Relaxed crystal structures

Ca2B6O11 (P21/c), relaxed in r2SCAN:
{"group": "P2_1/c", "cell": {"a": 8.569, "b": 10.723, "c": 8.63, "beta": 111.3}, "sites": [["Ca", "4e", 0.0249, 0.0086, 0.2815], ["Ca", "4e", 0.4157, 0.1616, 0.6406], ["B", "4e", 0.0093, 0.2494, 0.988], ["B", "4e", 0.1961, 0.2371, 0.3072], ["B", "4e", 0.24, 0.6157, 0.6213], ["B", "4e", 0.2851, 0.6553, 0.1008], ["B", "4e", 0.2871, 0.0634, 0.9598], ["B", "4e", 0.4164, 0.08, 0.2669], ["O", "4e", 0.0709, 0.1989, 0.1543], ["O", "4e", 0.0803, 0.6527, 0.6261], ["O", "4e", 0.1141, 0.6349, 0.0289], ["O", "4e", 0.1438, 0.1951, 0.4447], ["O", "4e", 0.2199, 0.5507, 0.463], ["O", "4e", 0.224, 0.1239, 0.8074], ["O", "4e", 0.3261, 0.5353, 0.7648], ["O", "4e", 0.3457, 0.7265, 0.6379], ["O", "4e", 0.362, 0.1804, 0.3461], ["O", "4e", 0.3983, 0.5582, 0.1379], ["O", "4e", 0.3998, 0.1188, 0.0958]]}

CaB2O4 (Pbcn), relaxed in r2SCAN:
{"group": "Pbcn", "cell": {"a": 11.602, "b": 4.284, "c": 6.189}, "sites": [["Ca", "4c", 0, 0.2739, 0.25], ["B", "8d", 0.1924, 0.8288, 0.1262], ["O", "8d", 0.0863, 0.728, 0.0907], ["O", "8d", 0.2079, 0.1519, 0.1491]]}

CaSO4 (Cmcm), relaxed in r2SCAN:
{"group": "Cmcm", "cell": {"a": 7.005, "b": 6.204, "c": 7.012}, "sites": [["Ca", "4c", 0, 0.6494, 0.25], ["S", "4c", 0, 0.1531, 0.25], ["O", "8g", 0.1702, 0.0121, 0.25], ["O", "8f", 0, 0.2963, 0.0813]]}

CaB3O5F (P21), relaxed in r2SCAN:
{"group": "P2_1", "cell": {"a": 14.936, "b": 4.298, "c": 3.504, "beta": 87.77}, "sites": [["Ca", "2a", 0.0855, 0.542, 0.2374], ["F", "2a", 0.0148, 0.0458, 0.2458], ["B", "2a", 0.307, 0.6573, 0.8945], ["B", "2a", 0.2289, 0.1674, -0.1254], ["B", "2a", 0.5385, 0.159, 0.4185], ["O", "2a", 0.1565, 0.2801, 0.7168], ["O", "2a", 0.2342, 0.8475, 0.9681], ["O", "2a", 0.3002, 0.3488, -0.0175], ["O", "2a", 0.3834, 0.7825, 0.7328], ["O", "2a", 0.4742, 0.3455, 0.5836]]}

Ca8Si19O40F12 (P2), relaxed in r2SCAN:
{"group": "P2", "cell": {"a": 38.02, "b": 5.132, "c": 5.418, "beta": 94.83}, "sites": [["Ca", "2e", 0.0372, -0.0037, 0.2721], ["Ca", "2e", 0.036, 0.4968, 0.7711], ["Ca", "2e", 0.1098, 0, 0.8171], ["Ca", "2e", 0.1097, 0.4966, 0.3139], ["F", "1a", 0, 0.2457, 0], ["F", "1a", 0, 0.7481, 0], ["F", "1b", 0, 0.245, 0.5], ["F", "1b", 0, 0.7474, 0.5], ["F", "2e", 0.0761, 0.2494, 0.0436], ["F", "2e", 0.0704, 0.7438, 0.037], ["F", "2e", 0.0707, 0.2496, 0.5457], ["F", "2e", 0.0766, 0.745, 0.5482], ["Si", "2e", 0.1645, 0.0237, 0.3313], ["Si", "2e", 0.2158, 0.3247, 0.0352], ["Si", "2e", 0.2248, 0.822, 0.7101], ["Si", "2e", 0.2761, 0.5484, 0.3996], ["Si", "2e", 0.3285, 0.8175, 0.0826], ["Si", "2e", 0.3352, 0.3166, 0.7577], ["Si", "2e", 0.388, 0.0438, 0.4464], ["Si", "2e", 0.4406, 0.3188, 0.1358], ["Si", "2e", 0.4474, 0.8187, 0.8115], ["Si", "1d", 0.5, 0.5448, 0.5], ["O", "2e", 0.1399, 0.8285, 0.1617], ["O", "2e", 0.1424, 0.1761, 0.5267], ["O", "2e", 0.1977, 0.8659, 0.4688], ["O", "2e", 0.1784, 0.2459, 0.1397], ["O", "2e", 0.2294, 0.0879, 0.8693], ["O", "2e", 0.2446, 0.3737, 0.2678], ["O", "2e", 0.21, 0.5886, 0.8745], ["O", "2e", 0.2621, 0.7326, 0.6139], ["O", "2e", 0.3058, 0.3549, 0.5265], ["O", "2e", 0.2921, 0.7295, 0.1922], ["O", "2e", 0.3412, 0.5898, 0.9035], ["O", "2e", 0.3581, 0.8574, 0.3111], ["O", "2e", 0.3221, 0.0902, 0.9368], ["O", "2e", 0.3717, 0.2266, 0.6517], ["O", "2e", 0.4181, 0.8595, 0.581], ["O", "2e", 0.404, 0.2287, 0.242], ["O", "2e", 0.4537, 0.0912, 0.9582], ["O", "2e", 0.4699, 0.3597, 0.366], ["O", "2e", 0.4343, 0.5911, -0.011], ["O", "2e", 0.484, 0.7285, 0.7055]]}

Ca8Si19O40F12 (P1), relaxed in r2SCAN:
{"group": "P1", "cell": {"a": 38.878, "b": 5.088, "c": 5.457, "alpha": 90.71, "beta": 91.27, "gamma": 91.89}, "sites": [["Ca", "1a", 0.036, 0.004, 0.255], ["Ca", "1a", 0.0349, 0.5065, 0.7547], ["Ca", "1a", 0.1072, 0.0277, 0.7693], ["Ca", "1a", 0.1068, 0.5233, 0.2653], ["Ca", "1a", 0.9637, 0.9925, 0.7447], ["Ca", "1a", 0.9642, 0.4825, 0.2428], ["Ca", "1a", 0.8932, 0.9431, 0.2375], ["Ca", "1a", 0.8933, 0.4982, 0.7358], ["F", "1a", 0.0005, 0.2458, 0], ["F", "1a", -0.0011, 0.7469, -0.0008], ["F", "1a", -0.0022, 0.2449, 0.4989], ["F", "1a", 0.0018, 0.7476, 0.4985], ["F", "1a", 0.074, 0.2682, 0.0091], ["F", "1a", 0.0683, 0.7615, 0.0061], ["F", "1a", 0.0683, 0.2656, 0.5137], ["F", "1a", 0.0752, 0.7633, 0.5156], ["F", "1a", 0.9308, 0.7276, 0.9888], ["F", "1a", 0.9316, 0.7267, 0.488], ["F", "1a", 0.9249, 0.2287, 0.9894], ["F", "1a", 0.9251, 0.2317, 0.4892], ["Si", "1a", 0.1602, 0.0643, 0.2606], ["Si", "1a", 0.2099, 0.3828, 0.9431], ["Si", "1a", 0.2185, 0.878, 0.6131], ["Si", "1a", 0.2691, 0.6183, 0.2821], ["Si", "1a", 0.3197, 0.9073, 0.9439], ["Si", "1a", 0.3259, 0.403, 0.6154], ["Si", "1a", 0.3782, 0.1461, 0.283], ["Si", "1a", 0.4288, 0.4427, 0.9511], ["Si", "1a", 0.4353, 0.9381, 0.6234], ["Si", "1a", 0.4875, 0.6799, 0.2926], ["Si", "1a", 0.5384, 0.9765, 0.9592], ["Si", "1a", 0.5441, 0.4698, 0.632], ["Si", "1a", 0.5968, 0.2279, 0.2916], ["Si", "1a", 0.644, 0.5348, 0.9469], ["Si", "1a", 0.6516, 1.0089, 0.6358], ["Si", "1a", 0.7041, 0.7877, 0.2999], ["Si", "1a", 0.7495, 0.2888, 0.2669], ["Si", "1a", 0.7915, 0.3306, 0.762], ["Si", "1a", 0.8354, 0.8329, 0.752], ["O", "1a", 0.1362, 0.863, 0.0994], ["O", "1a", 0.1387, 0.2128, 0.4661], ["O", "1a", 0.1923, 0.911, 0.3829], ["O", "1a", 0.1738, 0.2919, 0.0666], ["O", "1a", 0.223, 0.1503, 0.7667], ["O", "1a", 0.2384, 0.4373, 0.1592], ["O", "1a", 0.2037, 0.646, 0.7874], ["O", "1a", 0.255, 0.7956, 0.5052], ["O", "1a", 0.2979, 0.429, 0.3939], ["O", "1a", 0.2847, 0.8084, 0.0744], ["O", "1a", 0.3316, 0.6833, 0.7543], ["O", "1a", 0.3493, 0.9538, 0.1534], ["O", "1a", 0.3129, 0.1793, 0.8035], ["O", "1a", 0.3619, 0.3185, 0.4997], ["O", "1a", 0.4075, 0.9661, 0.4008], ["O", "1a", 0.3939, 0.3425, 0.0802], ["O", "1a", 0.441, 0.2181, 0.7628], ["O", "1a", 0.4584, 0.4919, 0.1604], ["O", "1a", 0.4218, 0.7138, 0.8096], ["O", "1a", 0.4713, 0.8516, 0.5103], ["O", "1a", 0.5038, 0.8778, 0.0941], ["O", "1a", 0.5496, 0.7516, 0.7681], ["O", "1a", 0.5164, 0.4951, 0.4088], ["O", "1a", 0.5307, 0.2479, 0.8203], ["O", "1a", 0.58, 0.3792, 0.5198], ["O", "1a", 0.5689, 1.0275, 0.1616], ["O", "1a", 0.6107, 0.4403, 0.0978], ["O", "1a", 0.6573, 0.2836, 0.7899], ["O", "1a", 0.6291, 1.0659, 0.391], ["O", "1a", 0.6317, 0.7806, 0.7855], ["O", "1a", 0.6876, 0.8814, 0.5567], ["O", "1a", 0.6748, 0.6521, 0.1226], ["O", "1a", 0.7216, 1.0548, 0.1938], ["O", "1a", 0.7325, 0.5665, 0.3326], ["O", "1a", 0.77, 0.2173, 0.5202], ["O", "1a", 0.7727, 0.3119, 0.024], ["O", "1a", 0.8011, 0.6382, 0.7174], ["O", "1a", 0.8256, 1.1473, 0.7809], ["O", "1a", 0.8578, 0.7336, 0.9818], ["O", "1a", 0.8606, 0.799, 0.5257]]}

Ca8Si17O36F12 (P2), relaxed in r2SCAN:
{"group": "P2", "cell": {"a": 34.758, "b": 5.05, "c": 5.43, "beta": 98.98}, "sites": [["Ca", "2e", 0.0406, 0.57, 0.2944], ["Ca", "2e", 0.0407, 0.0719, 0.7868], ["Ca", "2e", 0.1203, 0.5802, 0.8978], ["Ca", "2e", 0.1208, 0.0685, 0.3423], ["F", "1a", 0, 0.3206, 0], ["F", "1a", 0, 0.8207, 0], ["F", "1b", 0, 0.3208, 0.5], ["F", "1b", 0, 0.821, 0.5], ["F", "2e", 0.0792, 0.3218, 0.0785], ["F", "2e", 0.0779, 0.823, 0.0811], ["F", "2e", 0.0838, 0.3211, 0.5829], ["F", "2e", 0.083, 0.8218, 0.5811], ["Si", "2e", 0.1869, 0.1005, -0.1306], ["Si", "2e", 0.1881, 0.5971, 0.5188], ["Si", "2e", 0.2519, 0.3284, 0.2507], ["Si", "2e", 0.3109, 0.6281, -0.0111], ["Si", "2e", 0.3183, 0.1298, 0.6662], ["Si", "2e", 0.3763, -0.1528, 0.3846], ["Si", "2e", 0.4344, 0.1294, 0.1037], ["Si", "2e", 0.4421, 0.6296, 0.7813], ["Si", "1d", 0.5, 0.347, 0.5], ["O", "2e", 0.1499, 0.5725, 0.3186], ["O", "2e", 0.1481, 0.0262, -0.029], ["O", "2e", 0.2252, 0.113, 1.0816], ["O", "2e", 0.2279, 0.5045, 0.4245], ["O", "2e", 0.1812, 0.4048, 0.7549], ["O", "2e", 0.1923, 0.9023, 0.6337], ["O", "2e", 0.2854, 0.1632, 0.4238], ["O", "2e", 0.2705, 0.5291, 0.0693], ["O", "2e", 0.3259, 0.4101, 0.8079], ["O", "2e", 0.343, 0.6599, 0.2363], ["O", "2e", 0.3038, -0.0908, 0.8474], ["O", "2e", 0.3585, 0.0342, 0.5802], ["O", "2e", 0.4097, 0.661, 0.535], ["O", "2e", 0.394, 0.0318, 0.1863], ["O", "2e", 0.4492, -0.0888, 0.9216], ["O", "2e", 0.4666, 0.1601, 0.3508], ["O", "2e", 0.4274, 0.4111, 0.9635], ["O", "2e", 0.4823, 0.5326, 0.6976]]}

Ca8Si19O40F12 (P1), relaxed in r2SCAN:
{"group": "P1", "cell": {"a": 41.045, "b": 5.075, "c": 5.323, "alpha": 89.75, "beta": 87.34, "gamma": 92.98}, "sites": [["Ca", "1a", 0.0342, 0.586, 0.241], ["Ca", "1a", 0.0343, 0.0879, 0.7334], ["Ca", "1a", 0.1014, 0.6249, 0.7389], ["Ca", "1a", 0.1019, 0.1165, 0.1864], ["Ca", "1a", 0.9657, 0.5585, 0.7583], ["Ca", "1a", 0.966, 0.0578, 0.2648], ["Ca", "1a", 0.8986, 0.5357, 0.2585], ["Ca", "1a", 0.8978, 0.0399, 0.8095], ["F", "1a", 0.0001, 0.3226, -0.001], ["F", "1a", 0, 0.8222, -0.0006], ["F", "1a", 0.0002, 0.3223, 0.4995], ["F", "1a", -0.0002, 0.822, 0.4998], ["F", "1a", 0.0667, 0.3514, 0.9746], ["F", "1a", 0.0658, 0.8528, 0.9797], ["F", "1a", 0.0706, 0.3529, 0.4738], ["F", "1a", 0.0698, 0.8537, 0.4721], ["F", "1a", 0.9335, 0.2929, 0.0261], ["F", "1a", 0.9339, 0.7976, 0.0181], ["F", "1a", 0.9309, 0.2966, 0.5231], ["F", "1a", 0.9285, 0.7977, 0.5251], ["Si", "1a", 0.1577, 0.1607, 0.626], ["Si", "1a", 0.1587, 0.6574, 0.2728], ["Si", "1a", 0.212, 0.4333, 0.904], ["Si", "1a", 0.2563, 0.7579, 0.5459], ["Si", "1a", 0.2659, 0.2419, 0.2316], ["Si", "1a", 0.3139, 0.0195, 0.8667], ["Si", "1a", 0.3567, 0.5236, 0.7982], ["Si", "1a", 0.3987, 0.5524, 0.2721], ["Si", "1a", 0.4424, 0.0675, 0.2503], ["Si", "1a", 0.4846, 0.0876, 0.7263], ["Si", "1a", 0.528, 0.6043, 0.6915], ["Si", "1a", 0.5705, 0.6213, 0.1691], ["Si", "1a", 0.6139, 0.1407, 0.1285], ["Si", "1a", 0.6561, 0.1537, 0.604], ["Si", "1a", 0.7, 0.6753, 0.5824], ["Si", "1a", 0.7418, 0.6601, 0.0604], ["Si", "1a", 0.7855, 0.1768, 0.0543], ["Si", "1a", 0.8413, -0.0196, 0.3716], ["Si", "1a", 0.8429, 0.4559, 0.7231], ["O", "1a", 0.1268, 0.6125, 0.1185], ["O", "1a", 0.1253, 0.0696, 0.7814], ["O", "1a", 0.1523, 0.4628, 0.5221], ["O", "1a", 0.1617, 0.9641, 0.3796], ["O", "1a", 0.1903, 0.1927, 0.7858], ["O", "1a", 0.1926, 0.5759, 0.1326], ["O", "1a", 0.2229, 0.6545, 0.6942], ["O", "1a", 0.2453, 0.3162, -0.0062], ["O", "1a", 0.2713, 0.5088, 0.3952], ["O", "1a", 0.2456, 1.0003, 0.3755], ["O", "1a", 0.3004, 0.1224, 0.1397], ["O", "1a", 0.2837, 0.8848, 0.7233], ["O", "1a", 0.3307, 0.2836, 0.734], ["O", "1a", 0.34, 0.7949, 0.8797], ["O", "1a", 0.3769, 0.4487, 0.0416], ["O", "1a", 0.3791, 0.5642, 0.5422], ["O", "1a", 0.4132, 0.8481, 0.2108], ["O", "1a", 0.428, 0.3547, 0.2893], ["O", "1a", 0.461, -0.0005, 0.5025], ["O", "1a", 0.4663, 0.0662, 0.0011], ["O", "1a", 0.4977, 0.3897, 0.6789], ["O", "1a", 0.5148, 0.8969, 0.72], ["O", "1a", 0.5485, 0.5395, 0.9344], ["O", "1a", 0.5499, 0.5887, 0.4337], ["O", "1a", 0.5837, 0.9244, 0.1321], ["O", "1a", 0.6007, 0.4312, 0.1748], ["O", "1a", 0.6371, 0.0693, 0.3544], ["O", "1a", 0.6325, 0.1386, 0.8548], ["O", "1a", 0.6711, 0.4508, 0.5568], ["O", "1a", 0.6849, 0.9555, 0.647], ["O", "1a", 0.7211, 0.585, 0.8159], ["O", "1a", 0.7199, 0.7155, 0.3137], ["O", "1a", 0.7629, 0.4144, 0.1417], ["O", "1a", 0.7633, 0.9238, -0.0316], ["O", "1a", 0.8061, 0.0594, 0.2782], ["O", "1a", 0.809, 0.3085, 0.8294], ["O", "1a", 0.856, 0.2567, 0.4975], ["O", "1a", 0.8378, 0.7477, 0.5947], ["O", "1a", 0.8725, 0.4559, 0.9004], ["O", "1a", 0.8686, 0.9059, 0.1714]]}

Ca4Si9O19F6 (P2), relaxed in r2SCAN:
{"group": "P2", "cell": {"a": 38.012, "b": 5.056, "c": 5.353, "beta": 87.56}, "sites": [["Ca", "2e", 0.0368, 0.572, 0.2425], ["Ca", "2e", 0.0369, 0.0731, 0.735], ["Ca", "2e", 0.1092, 0.5818, 0.7429], ["Ca", "2e", 0.1098, 0.0748, 0.1893], ["F", "1a", 0, 0.3221, 0], ["F", "1a", 0, 0.8222, 0], ["F", "1b", 0, 0.3223, 0.5], ["F", "1b", 0, 0.8225, 0.5], ["F", "2e", 0.0718, 0.3236, 0.9767], ["F", "2e", 0.0709, 0.8253, 0.9824], ["F", "2e", 0.0759, 0.3234, 0.4762], ["F", "2e", 0.0754, 0.8244, 0.4746], ["Si", "2e", 0.1698, 0.094, 0.6314], ["Si", "2e", 0.1709, 0.5889, 0.2784], ["Si", "2e", 0.2284, 0.342, 0.9132], ["Si", "2e", 0.2765, 0.6468, 0.5573], ["Si", "2e", 0.2865, 0.1258, 0.2418], ["Si", "2e", 0.3387, 0.8796, 0.8812], ["Si", "2e", 0.385, 0.3666, 0.8137], ["Si", "2e", 0.4297, 0.3761, 0.2906], ["Si", "2e", 0.4774, 0.8758, 0.2619], ["O", "2e", 0.1366, 0.5564, 0.1225], ["O", "2e", 0.1351, 0.0163, 0.7865], ["O", "2e", 0.1639, 0.3985, 0.5269], ["O", "2e", 0.174, 0.8957, 0.3853], ["O", "2e", 0.2051, 0.1122, 0.7906], ["O", "2e", 0.2075, 0.4928, 0.1406], ["O", "2e", 0.2406, 0.5594, 0.707], ["O", "2e", 0.264, 0.2075, 0.0057], ["O", "2e", 0.2923, 0.3904, 0.4064], ["O", "2e", 0.2649, 0.8925, 0.3862], ["O", "2e", 0.3237, 0.9942, 0.1494], ["O", "2e", 0.3062, 0.7612, 0.7331], ["O", "2e", 0.3578, 0.1311, 0.7474], ["O", "2e", 0.366, 0.639, 0.9045], ["O", "2e", 0.4075, 0.2813, 0.0529], ["O", "2e", 0.4076, 0.4132, 0.5542], ["O", "2e", 0.4474, 0.6574, 0.2208], ["O", "2e", 0.4598, 0.1576, 0.3307], ["O", "1d", 0.5, 0.7904, 0.5], ["O", "1c", 0.5, 0.9007, 0]]}

Ca8Si19O40F12 (P1), relaxed in PBEsol:
{"group": "P1", "cell": {"a": 40.053, "b": 5.119, "c": 5.361, "alpha": 89.02, "beta": 92.81, "gamma": 91.02}, "sites": [["Ca", "1a", 0.035, 0, 0.26], ["Ca", "1a", 0.034, 0.501, 0.7618], ["Ca", "1a", 0.1036, 0.0125, 0.7873], ["Ca", "1a", 0.1035, 0.5098, 0.2856], ["Ca", "1a", 0.965, 0.9914, 0.7309], ["Ca", "1a", 0.9651, 0.492, 0.2401], ["Ca", "1a", 0.8969, 0.9885, 0.1802], ["Ca", "1a", 0.8965, 0.496, 0.7341], ["F", "1a", 0.0016, 0.2455, 0.0011], ["F", "1a", -0.0011, 0.7464, -0.0026], ["F", "1a", -0.0017, 0.2456, 0.4984], ["F", "1a", 0.0011, 0.7471, 0.4971], ["F", "1a", 0.073, 0.2601, 0.0216], ["F", "1a", 0.0659, 0.7531, 0.0194], ["F", "1a", 0.0659, 0.2562, 0.5249], ["F", "1a", 0.0733, 0.752, 0.5298], ["F", "1a", 0.932, 0.7356, 0.9771], ["F", "1a", 0.9338, 0.2398, 0.9686], ["F", "1a", 0.9307, 0.7418, 0.4718], ["F", "1a", 0.9262, 0.2424, 0.4707], ["Si", "1a", 0.1558, 0.0439, 0.2857], ["Si", "1a", 0.2051, 0.3559, 0.9808], ["Si", "1a", 0.2141, 0.8594, 0.6512], ["Si", "1a", 0.2624, 0.5833, 0.3314], ["Si", "1a", 0.313, 0.8624, 1.0024], ["Si", "1a", 0.3192, 0.3665, 0.6754], ["Si", "1a", 0.369, 0.1091, 0.3384], ["Si", "1a", 0.415, 0.4088, 0.0007], ["Si", "1a", 0.4242, 0.893, 0.6935], ["Si", "1a", 0.4737, 0.6478, 0.3695], ["Si", "1a", 0.5174, 0.1425, 0.3358], ["Si", "1a", 0.5602, 0.1473, 0.8432], ["Si", "1a", 0.6057, 0.6528, 0.8495], ["Si", "1a", 0.649, 0.6567, 0.3579], ["Si", "1a", 0.6945, 0.1629, 0.364], ["Si", "1a", 0.7372, 0.151, 0.8757], ["Si", "1a", 0.7817, 0.6551, 0.8954], ["Si", "1a", 0.8394, 0.4405, 0.2511], ["Si", "1a", 0.8404, 0.9114, 0.6044], ["O", "1a", 0.1325, 0.8427, 0.1236], ["O", "1a", 0.1346, 0.1924, 0.4879], ["O", "1a", 0.1882, 0.895, 0.4129], ["O", "1a", 0.169, 0.2703, 0.0862], ["O", "1a", 0.2189, 0.1287, 0.8053], ["O", "1a", 0.2323, 0.4027, 0.2121], ["O", "1a", 0.1994, 0.6271, 0.8266], ["O", "1a", 0.2496, 0.77, 0.5487], ["O", "1a", 0.291, 0.3919, 0.4494], ["O", "1a", 0.2781, 0.7666, 0.1155], ["O", "1a", 0.3251, 0.6467, 0.8088], ["O", "1a", 0.3418, 0.8985, 0.2252], ["O", "1a", 0.3067, 0.1448, 0.87], ["O", "1a", 0.3539, 0.2713, 0.563], ["O", "1a", 0.3808, 0.3133, 0.1248], ["O", "1a", 0.4025, 0.9599, 0.438], ["O", "1a", 0.4299, 0.1626, 0.8507], ["O", "1a", 0.4037, 0.6636, 0.8356], ["O", "1a", 0.4593, 0.7593, 0.627], ["O", "1a", 0.4436, 0.5178, 0.1992], ["O", "1a", 0.4918, 0.905, 0.2493], ["O", "1a", 0.5002, 0.4138, 0.4127], ["O", "1a", 0.5387, 0.0574, 0.5915], ["O", "1a", 0.5394, 0.1924, 0.0918], ["O", "1a", 0.579, 0.4215, 0.7817], ["O", "1a", 0.5873, 0.9219, 0.9068], ["O", "1a", 0.6273, 0.5754, 0.1056], ["O", "1a", 0.6279, 0.6943, 0.605], ["O", "1a", 0.6681, 0.93, 0.2959], ["O", "1a", 0.6758, 0.4296, 0.4243], ["O", "1a", 0.7159, 0.0765, 0.6192], ["O", "1a", 0.716, 0.219, 0.117], ["O", "1a", 0.7591, 0.8987, 0.9709], ["O", "1a", 0.7591, 0.4088, 0.7955], ["O", "1a", 0.8034, 0.5352, 0.1343], ["O", "1a", 0.8052, 0.7771, 0.6806], ["O", "1a", 0.855, 0.7051, 0.3966], ["O", "1a", 0.8357, 0.2013, 0.465], ["O", "1a", 0.8701, 0.9052, 0.8101], ["O", "1a", 0.8672, 0.362, 0.0679]]}

Ca8Si19O40F12 (P1), relaxed in r2SCAN:
{"group": "P1", "cell": {"a": 39.959, "b": 5.105, "c": 5.356, "alpha": 89.05, "beta": 92.84, "gamma": 91.06}, "sites": [["Ca", "1a", 0.035, 0, 0.26], ["Ca", "1a", 0.034, 0.5009, 0.7615], ["Ca", "1a", 0.1044, 0.0131, 0.7878], ["Ca", "1a", 0.1041, 0.5103, 0.286], ["Ca", "1a", 0.9644, 0.9908, 0.7304], ["Ca", "1a", 0.9646, 0.4914, 0.2395], ["Ca", "1a", 0.8958, 0.9878, 0.1804], ["Ca", "1a", 0.8952, 0.4931, 0.733], ["F", "1a", 0.0011, 0.2452, 0.0002], ["F", "1a", -0.0012, 0.7462, -0.0028], ["F", "1a", -0.0017, 0.2451, 0.4979], ["F", "1a", 0.0006, 0.7466, 0.497], ["F", "1a", 0.073, 0.2597, 0.0221], ["F", "1a", 0.0664, 0.7533, 0.0193], ["F", "1a", 0.0665, 0.2567, 0.525], ["F", "1a", 0.0733, 0.7532, 0.5292], ["F", "1a", 0.9312, 0.7348, 0.976], ["F", "1a", 0.9329, 0.2394, 0.9682], ["F", "1a", 0.9296, 0.7402, 0.4708], ["F", "1a", 0.9257, 0.2412, 0.4704], ["Si", "1a", 0.1569, 0.0467, 0.2871], ["Si", "1a", 0.2059, 0.359, 0.9811], ["Si", "1a", 0.215, 0.8625, 0.6521], ["Si", "1a", 0.263, 0.5866, 0.3317], ["Si", "1a", 0.3134, 0.8658, 0.0021], ["Si", "1a", 0.3196, 0.3696, 0.6758], ["Si", "1a", 0.3692, 0.1125, 0.339], ["Si", "1a", 0.415, 0.4142, 0.0018], ["Si", "1a", 0.4242, 0.8982, 0.6948], ["Si", "1a", 0.4735, 0.6531, 0.3705], ["Si", "1a", 0.5171, 0.1483, 0.3352], ["Si", "1a", 0.5596, 0.1529, 0.8423], ["Si", "1a", 0.605, 0.6586, 0.8482], ["Si", "1a", 0.6481, 0.6624, 0.3566], ["Si", "1a", 0.6935, 0.1688, 0.3619], ["Si", "1a", 0.7359, 0.1557, 0.8737], ["Si", "1a", 0.7803, 0.6596, 0.8954], ["Si", "1a", 0.8377, 0.4459, 0.2526], ["Si", "1a", 0.839, 0.9182, 0.6038], ["O", "1a", 0.1336, 0.8457, 0.1268], ["O", "1a", 0.1359, 0.1942, 0.4896], ["O", "1a", 0.1893, 0.8997, 0.4138], ["O", "1a", 0.17, 0.2722, 0.0871], ["O", "1a", 0.2196, 0.1309, 0.8071], ["O", "1a", 0.2329, 0.4072, 0.2124], ["O", "1a", 0.2005, 0.6292, 0.8259], ["O", "1a", 0.2504, 0.7725, 0.5492], ["O", "1a", 0.2917, 0.3961, 0.4495], ["O", "1a", 0.2786, 0.7693, 0.1161], ["O", "1a", 0.3253, 0.6492, 0.8099], ["O", "1a", 0.342, 0.9035, 0.2247], ["O", "1a", 0.3072, 0.1472, 0.8689], ["O", "1a", 0.3542, 0.274, 0.5634], ["O", "1a", 0.381, 0.3162, 0.1264], ["O", "1a", 0.4026, 0.9633, 0.4397], ["O", "1a", 0.4297, 0.169, 0.8498], ["O", "1a", 0.4039, 0.6701, 0.8387], ["O", "1a", 0.4591, 0.7631, 0.6276], ["O", "1a", 0.4435, 0.5219, 0.2007], ["O", "1a", 0.4912, 0.912, 0.2514], ["O", "1a", 0.5001, 0.4206, 0.4111], ["O", "1a", 0.5382, 0.0636, 0.5906], ["O", "1a", 0.5389, 0.1951, 0.0909], ["O", "1a", 0.5782, 0.428, 0.7824], ["O", "1a", 0.5868, 0.9285, 0.9038], ["O", "1a", 0.6264, 0.5819, 0.1044], ["O", "1a", 0.627, 0.6976, 0.6039], ["O", "1a", 0.6669, 0.9363, 0.2958], ["O", "1a", 0.6749, 0.436, 0.4209], ["O", "1a", 0.7147, 0.0828, 0.6169], ["O", "1a", 0.7148, 0.223, 0.1148], ["O", "1a", 0.7576, 0.9032, 0.968], ["O", "1a", 0.7578, 0.4134, 0.7949], ["O", "1a", 0.8018, 0.5387, 0.1336], ["O", "1a", 0.8042, 0.7825, 0.6853], ["O", "1a", 0.853, 0.7118, 0.3955], ["O", "1a", 0.8339, 0.208, 0.4663], ["O", "1a", 0.8692, 0.9152, 0.8046], ["O", "1a", 0.8657, 0.3681, 0.0724]]}
